Relaxed point defects in Sr8SbBi3O18 (P-1)

Each is one defect in a periodic cell, named by the atoms that it adds and removes. Nearby atoms may have rearranged, and its site needn't be the most stable one. Unless it was free, the lattice is the bulk crystal's, which may come from another functional.

Na in place of one Sr atom (Bi12NaO72Sb4Sr31, charge +1), loosely relaxed in r2SCAN:
120
Lattice="5.837 -6.0491 -8.4537 -5.8427 -6.0495 8.45 -11.9379 -0.0082 -8.4844" pbc="T T T"
Sr -6.216 -5.855 -14.961
O -7.493 -4.199 -13.48
O -7.064 -7.339 -13.102
Bi -3.062 -6.02 -12.811
O -4.883 -4.778 -12.393
O -2.528 -5.809 -10.817
Sr -5.964 -6.394 -10.674
Sr -9.225 -9.314 -10.56
O -6.709 -8.931 -10.627
Sr -0.038 -6.335 -10.521
O -8.333 -5.738 -10.372
Sr -9.289 -3.318 -10.44
O -4.958 -4.676 -9.252
O -4.461 -7.879 -9.066
O -9.995 -7.636 -8.907
O -10.497 -4.893 -8.776
O 1.142 -4.824 -8.831
O -10.098 -1.481 -8.845
Bi -6.038 -9.096 -8.565
Bi -6.054 -3.082 -8.604
O -10.521 -10.79 -8.491
Sb -8.928 -6.058 -8.542
Sr -3.086 -6.008 -8.452
Sb 2.802 -6.002 -8.405
O -7.275 -7.256 -8.105
O -7.77 -4.358 -8.037
O -7.732 -10.49 -7.948
O -1.188 -7.368 -7.893
O -1.652 -4.199 -7.864
O -10.737 -10.018 -7.217
O -5.399 -3.277 -6.653
O -5.498 -9.205 -6.578
O 2.269 -6.25 -6.55
Sr -11.992 -5.727 -6.555
Sr -8.797 -8.736 -6.458
O -9.477 -6.215 -6.518
O -9.473 -0.31 -6.464
Sr -6.065 -5.795 -6.359
Sr -8.844 -2.775 -6.394
Sr -2.96 -8.787 -6.327
Sr -0.152 -5.785 -6.306
O -11.212 -3.291 -6.217
O 0.592 -3.277 -6.242
Sr -2.925 -2.75 -6.236
O -3.613 -6.296 -6.093
O -12.854 -7.422 -4.949
O -7.899 -10.344 -4.798
O -7.351 -7.226 -4.789
O -7.866 -4.309 -4.781
O -7.294 -1.164 -4.797
O -1.281 -7.343 -4.677
O -13.493 -4.188 -4.669
O -1.835 -10.362 -4.637
O -1.809 -4.328 -4.608
Bi -8.937 -5.994 -4.366
Bi -11.846 -3.023 -4.294
Sr -5.927 -3.03 -4.26
Bi -11.913 -9.067 -4.176
Sr -5.943 -9.069 -4.2
Bi -0.087 -9.105 -4.157
Sr -14.857 -6.091 -4.24
Sr 2.903 -5.972 -4.218
O -10.1 -7.948 -4.081
Bi -3.005 -6.113 -4.099
Bi -0.07 -3.054 -4.138
O 1.647 -7.996 -3.923
O -10.672 -4.817 -3.763
O -10.085 -1.768 -3.822
O -4.658 -11.001 -3.744
O -4.615 -4.914 -3.667
O -3.984 -1.801 -3.703
O -4.032 -7.807 -3.599
O 0.931 -4.776 -3.595
O -8.384 -5.911 -2.371
O -12.701 -8.77 -2.253
Sr -8.921 -9.342 -2.221
O -0.614 -8.83 -2.209
O -0.703 -2.663 -2.224
Sr -11.917 -6.205 -2.081
Sr -8.913 -3.337 -2.111
O -2.503 -11.907 -1.983
Sr -2.996 -9.357 -1.968
Sr -5.864 -6.339 -2.039
Sr -3.078 -3.309 -2.002
O -6.481 -8.862 -1.858
Sr 0.035 -6.422 -1.877
O -2.456 -5.836 -1.938
O -6.442 -2.819 -1.905
O -14.377 -5.712 -1.819
O -10.415 -7.849 -0.772
O -10.783 -4.728 -0.539
O -4.145 -7.731 -0.386
O -4.676 -4.826 -0.365
O -4.188 -1.637 -0.432
Na -0.173 -8.979 -0.077
Sr -8.899 -6.108 -0.013
Sr -0.064 -2.997 0.036
Bi -5.89 -9.04 0.121
Sb -14.729 -6.065 0.058
Sb -3.009 -6.004 0.064
Bi -5.905 -2.977 0.09
O -1.985 -10.433 0.308
O -13.127 -7.295 0.347
O -1.418 -7.123 0.319
O -1.468 -1.096 0.323
O -2 -4.366 0.433
O -7.523 -4.203 0.48
O -6.98 -7.373 0.599
O -3.566 -6.263 1.911
Sr -2.793 -8.732 1.96
Sr -5.969 -5.758 2.137
Sr -11.856 -5.727 2.104
O -5.313 -3.248 2.171
Sr -2.879 -2.693 2.188
O -9.426 -6.3 2.326
O -7.073 -7.311 3.775
Bi -8.842 -6.111 4.321
O -4.197 -8.02 4.665
O -4.885 -4.793 4.733
Sr -5.866 -6.279 6.488

Na in place of one Sr atom (Bi12NaO72Sb4Sr31, charge +3), loosely relaxed in r2SCAN:
120
Lattice="5.837 -6.0491 -8.4537 -5.8427 -6.0495 8.45 -11.9379 -0.0082 -8.4844" pbc="T T T"
Sr -6.215 -5.728 -14.879
O -7.064 -7.347 -13.224
O -7.688 -4.119 -13.159
Bi -3.084 -6.001 -12.822
Sr -9.007 -6.057 -12.693
O -4.831 -4.82 -12.269
O -2.436 -5.841 -10.854
O -6.615 -8.857 -10.677
O -6.652 -2.856 -10.662
Sr -9.047 -9.285 -10.602
Sr -5.926 -6.366 -10.616
Sr 0.018 -6.302 -10.561
Sr -9.104 -3.383 -10.647
O -8.314 -5.832 -10.39
O -4.367 -8.025 -9.026
O -4.87 -4.832 -9.027
O -10.11 -1.374 -9.024
O -9.932 -7.697 -8.896
O -10.457 -4.911 -8.877
O 1.32 -4.803 -8.875
Bi -6.043 -9.135 -8.595
Sb -8.907 -6.074 -8.551
Bi -5.996 -3.177 -8.612
Sr -2.951 -6.156 -8.493
Sb 2.835 -6.096 -8.531
Sr -11.911 -3.021 -8.504
Na -11.8 -8.562 -8.167
O -7.963 -10.404 -8.073
O -7.232 -7.293 -8.137
O -7.75 -4.409 -8.048
O -1.529 -4.317 -7.901
O -1.103 -7.457 -7.643
O -9.546 -0.175 -6.653
O -5.517 -9.279 -6.606
O 2.502 -6.038 -6.628
O -5.485 -3.286 -6.611
Sr -8.868 -8.731 -6.454
O -9.479 -6.203 -6.541
Sr -5.998 -5.826 -6.438
Sr -11.987 -5.713 -6.44
Sr -8.817 -2.792 -6.406
Sr -2.999 -2.847 -6.442
O -11.221 -9.416 -6.29
Sr -3.029 -8.821 -6.301
O -11.211 -3.297 -6.258
O 0.625 -3.241 -6.27
Sr -0.064 -5.792 -6.2
O -3.512 -6.291 -6.109
O -7.913 -10.364 -4.876
O -7.371 -1.185 -4.902
O -7.326 -7.19 -4.842
O -12.861 -7.316 -4.71
O -7.927 -4.256 -4.719
O -1.82 -4.327 -4.698
O -13.539 -4.112 -4.674
O -1.833 -10.328 -4.545
Bi -11.819 -9.069 -4.358
Bi -8.922 -6.003 -4.366
Sr -6.025 -9.079 -4.269
O -1.211 -7.345 -4.328
Bi -11.833 -3.007 -4.331
Bi -0.065 -9.171 -4.176
Sr -14.87 -6.045 -4.236
Bi -0.09 -3.101 -4.176
Sr -5.958 -3.026 -4.246
Bi -3.019 -6.094 -4.099
O -10.078 -7.832 -3.87
O -10.094 -1.742 -3.884
O -4.607 -10.954 -3.815
O -10.681 -4.799 -3.805
O 0.928 -4.834 -3.75
O 1.464 -7.912 -3.658
O -4.113 -7.777 -3.717
O -4.603 -4.881 -3.645
O -4.069 -1.753 -3.611
O -8.344 -5.864 -2.372
Sr -8.904 -3.319 -2.257
O -0.744 -2.843 -2.257
Sr -8.908 -9.393 -2.166
Sr -11.789 -6.396 -2.232
Sr -3.235 -9.369 -2.139
Sr -5.867 -6.373 -2.076
O -2.533 -11.945 -2.021
Sr -3.116 -3.359 -2.009
O -6.35 -8.959 -1.885
Sr 0.051 -6.379 -1.93
O -2.473 -5.888 -1.935
O -14.236 -5.714 -1.88
O -0.752 -9.085 -1.823
O -6.468 -2.747 -1.825
O -0.587 -10.234 -0.905
O -10.259 -7.979 -0.586
O -10.988 -4.898 -0.473
O -4.127 -7.731 -0.389
O -4.701 -4.843 -0.353
O -4.118 -1.71 -0.326
Sr -8.915 -6.06 -0.051
O -1.731 -10.293 0.045
Sb -14.574 -6.168 -0.04
Bi -5.852 -9.053 0.12
Sb -2.993 -5.994 0.075
Bi -5.898 -3.029 0.149
O -1.334 -0.99 0.229
O -13.093 -7.368 0.356
O -1.396 -7.046 0.398
O -2.016 -4.317 0.385
O -7.036 -7.438 0.548
O -7.47 -4.262 0.631
O -3.57 -6.258 1.916
Sr -11.833 -5.772 2.048
Sr -2.756 -8.679 2.067
Sr -5.977 -5.85 2.067
Sr -2.757 -2.681 2.08
O -9.408 -6.374 2.297
O -5.183 -3.311 2.263
O -7.03 -7.241 3.878
Bi -8.859 -6.164 4.274
O -4.266 -7.993 4.635
O -4.828 -4.712 4.968
Sr -5.893 -6.487 6.301

Na in place of one Sr atom (Bi12NaO72Sb4Sr31, atomic moments summing to 0.9 μB), loosely relaxed in r2SCAN:
120
Lattice="5.837 -6.0491 -8.4537 -5.8427 -6.0495 8.45 -11.9379 -0.0082 -8.4844" pbc="T T T"
Sr -6.132 -5.775 -14.953
O -7.043 -7.309 -13.207
O -7.636 -4.182 -13.177
Bi -3.071 -5.995 -12.767
Sr -9.028 -6.049 -12.686
O -4.801 -4.788 -12.208
O -6.699 -8.86 -10.661
Sr -0.066 -6.294 -10.677
O -2.567 -5.936 -10.732
Sr -9.159 -9.47 -10.642
Sr -5.974 -6.36 -10.638
Sr -9.125 -3.342 -10.586
O -8.359 -5.794 -10.379
O -9.947 -7.731 -8.964
O -5.032 -4.84 -8.987
O -4.432 -7.974 -8.943
O -10.54 -11.057 -8.831
O -10.525 -4.976 -8.828
O 1.083 -5.005 -8.849
O -9.929 -1.704 -8.828
Bi -6.102 -9.146 -8.606
Bi -6.06 -3.112 -8.573
Sb -8.942 -6.101 -8.549
Sr -11.937 -9.064 -8.41
Sb 2.785 -5.984 -8.425
Sr -3.1 -6.084 -8.349
O -7.818 -10.473 -8.086
O -7.286 -7.281 -8.13
O -7.814 -4.384 -8.041
O -1.785 -4.172 -7.946
O -1.273 -7.48 -7.703
O -5.658 -9.283 -6.595
Sr -3.106 -9.104 -6.626
O -9.495 -6.305 -6.551
O 2.265 -6.216 -6.552
O -5.406 -3.29 -6.604
Sr -11.951 -5.718 -6.519
Sr -8.865 -2.702 -6.465
O -9.442 -0.177 -6.495
Sr -8.731 -8.822 -6.381
Sr -6.125 -5.804 -6.438
Sr -0.142 -5.777 -6.266
O -11.235 -3.276 -6.261
Sr -2.94 -2.616 -6.331
O -11.102 -9.436 -6.215
O 0.423 -3.273 -6.219
O -3.878 -6.904 -5.617
O -12.885 -7.366 -4.866
O -7.902 -4.318 -4.883
O -1.881 -10.258 -4.77
O -7.361 -7.213 -4.824
O -7.789 -10.349 -4.662
O -1.923 -4.319 -4.712
O -7.331 -1.191 -4.745
O -13.569 -4.103 -4.626
O -1.175 -7.188 -4.385
Bi -8.958 -5.998 -4.385
Bi -11.829 -9.062 -4.34
Sr -5.96 -3.082 -4.268
Bi -11.855 -3.001 -4.331
Bi -0.126 -9.146 -4.196
Sr -5.733 -8.835 -4.174
Bi -0.099 -3.043 -4.173
O -4.746 -10.966 -3.918
O 1.61 -8.048 -3.915
Bi -2.939 -6.059 -3.937
O -10.123 -7.784 -3.825
O -10.722 -4.807 -3.846
O -10.126 -1.758 -3.834
O -4.073 -1.703 -3.83
O 0.907 -4.79 -3.693
O -4.602 -4.93 -3.554
O -3.939 -7.632 -2.618
O -8.412 -5.729 -2.41
O -0.717 -2.604 -2.277
Sr -8.965 -9.437 -2.178
O -0.562 -9.035 -2.215
O -12.513 -8.883 -2.237
Sr -11.827 -6.356 -2.168
Sr -8.936 -3.256 -2.17
Sr -3.106 -3.115 -2.096
O -2.528 -11.895 -2.027
O -6.646 -8.765 -1.972
Sr 0.149 -6.473 -2.028
O -14.25 -5.882 -1.97
O -2.174 -5.468 -1.957
Sr -6.045 -6.124 -1.856
O -6.425 -2.743 -1.901
Na -2.78 -9.493 -1.775
O -3.953 -7.462 -1.119
O -10.307 -7.969 -0.617
O -10.794 -4.743 -0.578
O -4.519 -4.698 -0.428
O -4.175 -1.651 -0.411
Sb -14.771 -6.102 -0.095
Sr -8.933 -6.135 -0.101
Sb -2.861 -5.877 -0.066
Bi -5.969 -9.101 -0.011
Sr -0.013 -3.011 -0.04
Bi -5.868 -2.938 0.087
O -1.308 -7.028 0.194
O -13.083 -7.28 0.345
O -7.383 -4.329 0.313
O -1.452 -1.047 0.286
O -2.04 -10.398 0.383
O -6.915 -7.293 0.478
O -1.927 -4.341 0.644
O -3.667 -6.561 1.576
Sr -5.96 -5.781 2.102
O -5.271 -3.26 2.142
Sr -2.933 -8.877 2.179
O -9.369 -6.11 2.247
Sr -11.906 -5.724 2.156
Sr -2.835 -2.609 2.172
O -7.146 -7.261 3.748
Sr -2.921 -6.081 4.104
Bi -8.87 -6.009 4.281
O -4.949 -4.881 4.524
O -4.18 -8.041 4.552
Sr -5.861 -6.228 6.423

Na in place of one Sr atom (Bi12NaO72Sb4Sr31, charge +2, atomic moments summing to 0.9 μB), loosely relaxed in r2SCAN:
120
Lattice="5.837 -6.0491 -8.4537 -5.8427 -6.0495 8.45 -11.9379 -0.0082 -8.4844" pbc="T T T"
Sr -6.237 -5.843 -14.923
O -7.494 -4.178 -13.471
O -7.06 -7.33 -13.107
Bi -3.059 -6.025 -12.806
O -4.921 -4.817 -12.534
O -2.541 -5.828 -10.815
Sr -5.976 -6.399 -10.691
Sr -9.183 -9.306 -10.631
O -6.695 -8.924 -10.623
Sr -0.04 -6.33 -10.479
Sr -9.308 -3.361 -10.441
O -8.394 -5.854 -10.344
O -4.95 -4.67 -9.331
O -4.476 -7.872 -9.056
O -10.087 -1.453 -8.864
O -10.024 -7.701 -8.847
O -10.507 -4.937 -8.751
O 1.154 -4.816 -8.81
O -10.54 -10.815 -8.591
Bi -6.04 -9.099 -8.561
Bi -6.036 -3.106 -8.607
Sb -8.929 -6.078 -8.485
Sr -3.104 -5.998 -8.445
Sb 2.816 -5.998 -8.393
O -7.299 -7.27 -8.059
O -7.781 -4.368 -8.052
O -7.758 -10.492 -7.931
O -1.185 -7.35 -7.935
O -1.655 -4.194 -7.888
O -10.642 -9.94 -7.503
O -5.366 -3.327 -6.667
O -5.533 -9.189 -6.566
O -9.487 -6.254 -6.494
O 2.273 -6.254 -6.543
Sr -12.008 -5.714 -6.543
O -9.489 -0.236 -6.502
Sr -8.707 -8.74 -6.366
Sr -8.837 -2.764 -6.386
Sr -2.955 -8.785 -6.333
Sr -6.04 -5.815 -6.31
Sr -0.155 -5.787 -6.323
O -11.207 -3.283 -6.218
O 0.583 -3.284 -6.23
Sr -2.908 -2.747 -6.23
O -3.6 -6.308 -6.094
O -12.826 -7.407 -4.929
O -7.877 -10.354 -4.751
O -7.36 -7.241 -4.753
O -7.843 -4.325 -4.808
O -7.322 -1.183 -4.843
O -1.282 -7.338 -4.696
O -1.837 -10.363 -4.628
O -1.802 -4.33 -4.609
O -13.505 -4.167 -4.645
Bi -8.93 -5.982 -4.344
Bi -11.843 -3.018 -4.299
Sr -5.916 -3.019 -4.27
Sr -5.916 -9.074 -4.178
Bi -0.093 -9.095 -4.158
Sr -14.847 -6.101 -4.23
Sr 2.894 -5.967 -4.224
Bi -11.913 -9.055 -4.14
Bi -3.003 -6.111 -4.102
Bi -0.068 -3.063 -4.133
O -10.099 -7.962 -4.025
O 1.631 -7.976 -3.913
O -10.666 -4.817 -3.776
O -10.087 -1.769 -3.824
O -4.667 -11.023 -3.735
O -4.625 -4.924 -3.69
O -3.957 -1.818 -3.716
O -4.022 -7.806 -3.599
O 0.935 -4.776 -3.572
O -8.378 -5.888 -2.357
Sr -8.874 -9.332 -2.181
O -12.729 -8.792 -2.232
O -0.655 -8.803 -2.227
O -0.696 -2.688 -2.214
Sr -11.874 -6.221 -2.102
Sr -8.891 -3.313 -2.075
O -2.505 -11.905 -1.967
Sr -3.029 -9.361 -1.97
Sr -5.851 -6.326 -2.028
Sr -3.08 -3.315 -1.997
Sr 0.008 -6.407 -1.887
O -2.471 -5.832 -1.932
O -6.416 -2.819 -1.916
O -6.452 -8.849 -1.849
O -14.321 -5.697 -1.824
O -10.412 -7.853 -0.765
O -10.795 -4.738 -0.512
O -4.141 -7.724 -0.366
O -4.677 -4.819 -0.351
O -4.172 -1.64 -0.416
Na -0.32 -8.961 -0.12
Sb -14.657 -6.095 0.036
Sr -8.895 -6.109 -0.003
Sr -0.06 -2.986 0.041
Bi -5.887 -9.032 0.132
Sb -3.013 -5.993 0.076
Bi -5.908 -2.971 0.084
O -1.426 -7.102 0.339
O -1.442 -1.077 0.34
O -1.978 -10.429 0.351
O -13.108 -7.321 0.368
O -1.995 -4.355 0.434
O -7.531 -4.187 0.463
O -6.981 -7.375 0.624
O -3.565 -6.243 1.927
Sr -2.817 -8.716 1.993
Sr -11.826 -5.722 2.124
Sr -5.973 -5.744 2.145
O -5.332 -3.236 2.17
Sr -2.894 -2.698 2.18
O -9.409 -6.3 2.333
O -7.039 -7.278 3.826
Bi -8.842 -6.113 4.328
O -4.19 -8.032 4.668
O -4.862 -4.767 4.742
Sr -5.878 -6.308 6.426

Na in place of one Sr atom (Bi24NaO144Sb8Sr63, charge -1), relaxed in r2SCAN:
240
Lattice="-5.8341 12.0983 8.4555 -5.8455 -12.0988 8.4481 17.7777 0.0084 0.0325" pbc="T T T"
Sr 8.89 0.006 0.017
Sb 14.772 0.043 0.082
O 14.207 -0.224 1.924
Sr -0.057 0.432 1.885
Sr 3.094 -2.715 2.025
O 2.44 -0.191 1.961
Sr 5.86 0.293 2.045
Sr 14.951 -2.676 2.143
Sr 8.94 -2.726 2.153
Sr 11.816 0.3 2.181
O 0.602 2.842 2.184
O 12.552 2.816 2.209
O 8.318 -0.226 2.37
O 4.023 1.77 3.625
O 4.039 -4.293 3.654
O -0.882 -1.218 3.704
O 4.607 -1.148 3.654
O 4.611 4.896 3.66
O 10.074 -4.293 3.833
O -1.604 -4.087 3.826
O 10.669 -1.266 3.79
O 10.092 1.758 3.832
O -0.906 4.847 3.797
O 10.669 4.789 3.792
O -1.632 1.978 3.852
Bi 3.011 0.064 4.115
Bi 0.089 3.076 4.148
Bi 0.104 -2.975 4.151
Sr 5.967 -3.021 4.241
Sr -2.909 -0.007 4.218
Sr 5.959 3.026 4.226
Sr 14.842 -6.036 4.265
Bi 11.829 -3.069 4.331
Bi 11.847 2.999 4.309
Bi 8.923 -6.106 4.368
Bi 8.926 -0.05 4.355
Bi 8.924 6.004 4.355
O 1.86 -1.749 4.648
O 1.849 4.304 4.639
O 1.265 -4.776 4.693
O 13.538 -1.957 4.656
O 12.85 1.244 4.729
O 1.269 1.292 4.661
O 13.524 4.125 4.692
O 7.327 -4.894 4.827
O 12.815 -4.826 4.778
O 7.895 -1.75 4.828
O 7.336 1.165 4.826
O 7.894 4.301 4.823
O 3.616 -5.816 6.112
O 3.614 0.248 6.102
O 3.624 6.272 6.122
O 11.198 -2.706 6.243
O 11.21 3.302 6.235
O -0.618 -8.858 6.273
O 11.336 -8.885 6.298
Sr 0.118 -6.342 6.3
Sr -3.018 -3.366 6.339
Sr 2.993 -3.316 6.329
O -0.576 -2.787 6.264
Sr 0.132 -0.275 6.285
Sr -3.007 2.69 6.321
Sr 2.99 2.746 6.319
O -0.568 3.246 6.275
Sr 0.122 5.76 6.302
Sr -3.013 8.742 6.331
Sr 3 8.781 6.339
Sr 6.074 -6.334 6.437
Sr 6.076 -0.28 6.427
Sr 6.082 5.763 6.43
O 9.494 -5.851 6.521
Sr 8.839 -3.327 6.457
Sr 11.985 -0.299 6.486
O 9.49 0.209 6.529
Sr 8.837 2.728 6.455
Sr 11.987 5.735 6.488
O 9.493 6.255 6.532
Sr 8.849 8.783 6.462
O 5.461 -8.857 6.611
Sr 11.989 -6.473 6.599
O -2.273 -5.819 6.558
O 5.486 -2.813 6.6
O -2.267 0.23 6.555
O 5.491 3.231 6.601
O -2.27 6.286 6.561
O 5.492 9.279 6.61
O 1.124 -10.796 7.871
O 1.642 -7.906 7.887
O 1.128 -4.743 7.873
O 1.655 -1.855 7.897
O 1.128 1.302 7.88
O 1.656 4.191 7.902
O 1.128 7.348 7.896
O 1.658 10.24 7.909
O -3.853 -1.669 8.038
O -3.848 4.377 8.041
O -3.852 10.434 8.046
O -4.434 -10.994 8.143
O 7.263 -10.867 8.112
O -3.886 -7.703 8.082
O 7.786 -7.709 8.053
O -4.419 -4.958 8.114
O 7.271 -4.822 8.111
O 7.8 -1.66 8.054
O -4.428 1.077 8.106
O 7.269 1.226 8.112
O 7.798 4.392 8.058
O -4.432 7.123 8.105
O 7.272 7.276 8.116
O 7.795 10.436 8.066
Bi 0.036 -9.121 8.34
Bi 0.045 -3.066 8.34
Bi 0.048 2.981 8.346
Na -5.845 -9.074 8.449
Sb -2.839 -6.084 8.4
Sb -2.835 -0.032 8.398
Sb -2.837 6.017 8.401
Bi 0.048 9.029 8.351
Sr 3.044 -6.048 8.465
Sb 8.942 -6.018 8.53
Sr -5.844 -3.031 8.453
Sr 3.05 0.008 8.461
Sb 8.936 0.04 8.536
Sr -5.839 3.024 8.453
Sr 3.049 6.049 8.476
Sb 8.934 6.088 8.54
Sr -5.835 9.079 8.453
Bi 6.052 -9.02 8.59
Bi 6.051 -2.973 8.587
Bi 6.051 3.076 8.591
Bi 6.054 9.122 8.598
O 9.973 -10.437 8.848
O -1.175 -7.274 8.818
O 10.522 -7.147 8.786
O -1.173 -1.219 8.822
O 10.531 -1.066 8.832
O -1.17 4.831 8.824
O 10.527 4.98 8.831
O -1.171 10.879 8.826
O 10.519 11.016 8.823
O -1.698 -10.43 8.876
O -1.695 -4.379 8.872
O 9.951 -4.378 8.892
O -1.699 1.665 8.879
O 9.947 1.679 8.897
O -1.701 7.717 8.883
O 9.952 7.725 8.9
O 4.446 -10.234 9.043
O 4.442 -4.184 9.028
O 4.971 -1.292 9.041
O 4.442 1.866 9.034
O 4.445 7.912 9.041
O 4.964 -7.345 9.06
O 4.971 4.754 9.056
O 4.971 10.799 9.064
O 0.627 -9.283 10.319
O 0.607 -3.222 10.328
O 0.609 2.826 10.335
O 0.613 8.869 10.337
Sr -2.857 -8.788 10.413
O 8.374 -6.278 10.371
O -3.37 -6.233 10.416
Sr -5.865 -5.824 10.401
O -3.393 -0.198 10.406
O 8.37 -0.23 10.377
O -3.391 5.847 10.408
O 8.366 5.826 10.383
Sr 9.215 -8.732 10.506
Sr 0.01 -5.76 10.501
Sr -2.75 -2.727 10.475
Sr -5.888 0.322 10.45
Sr 0.017 0.294 10.508
Sr -2.737 3.328 10.483
Sr 0.023 6.336 10.51
Sr -5.886 6.355 10.451
Sr 3.1 -8.774 10.604
Sr 5.975 -5.752 10.63
Sr 3.099 -2.725 10.599
Sr 9.113 -2.685 10.607
Sr 5.978 0.296 10.636
Sr 3.109 3.31 10.618
Sr 9.106 3.366 10.618
O -5.116 -3.347 10.695
O 6.67 -3.24 10.659
O -5.111 2.755 10.702
O 6.667 2.81 10.661
Sr 5.967 6.331 10.651
O -5.099 8.762 10.694
O 6.675 8.843 10.674
O 2.471 -6.268 10.818
O 2.475 -0.216 10.815
O 2.486 5.808 10.835
O -1.801 -4.29 12.115
O -1.237 -1.159 12.103
O -1.794 1.755 12.115
O -1.236 4.891 12.112
O 4.811 -1.272 12.216
O -6.733 -1.25 12.194
O -7.423 1.93 12.244
O -6.75 4.812 12.209
O 4.24 -4.286 12.289
O -7.455 -4.091 12.292
O 4.248 1.753 12.299
O 4.832 4.764 12.278
Bi -2.823 -5.997 12.581
Bi -5.735 -3.008 12.615
Bi -2.824 0.052 12.582
Bi -5.747 3.057 12.628
Bi -2.826 6.106 12.582
Sr 9.001 -6.038 12.704
Sr 0.127 -3.021 12.693
Sr -8.747 -0.004 12.682
Sr 0.141 3.03 12.711
Bi 5.989 -3.034 12.771
Bi 3.077 -0.046 12.804
Bi 6.012 2.979 12.788
O 7.71 -1.952 13.093
O -3.985 -1.757 13.097
O 7 1.203 13.134
O -4.57 1.267 13.146
O 7.737 4.071 13.08
O -3.992 4.298 13.106
O -4.558 -4.772 13.168
O 6.987 -4.793 13.192
O 1.491 -4.884 13.282
O 2.054 -1.752 13.271
O 1.487 1.16 13.277
O 2.078 4.286 13.313
O -2.217 0.225 14.568
O -6.416 -2.803 14.726
O 5.37 -2.694 14.69
Sr -5.722 -0.291 14.756
Sr -2.846 2.732 14.781
Sr 0.244 -0.282 14.884
Sr -8.96 2.691 14.882
Sr 6.118 -0.218 14.985
O -8.121 0.236 15.015
O 3.624 0.191 14.969
Sr 3.113 2.746 14.974
Sb -8.688 -0.024 16.856
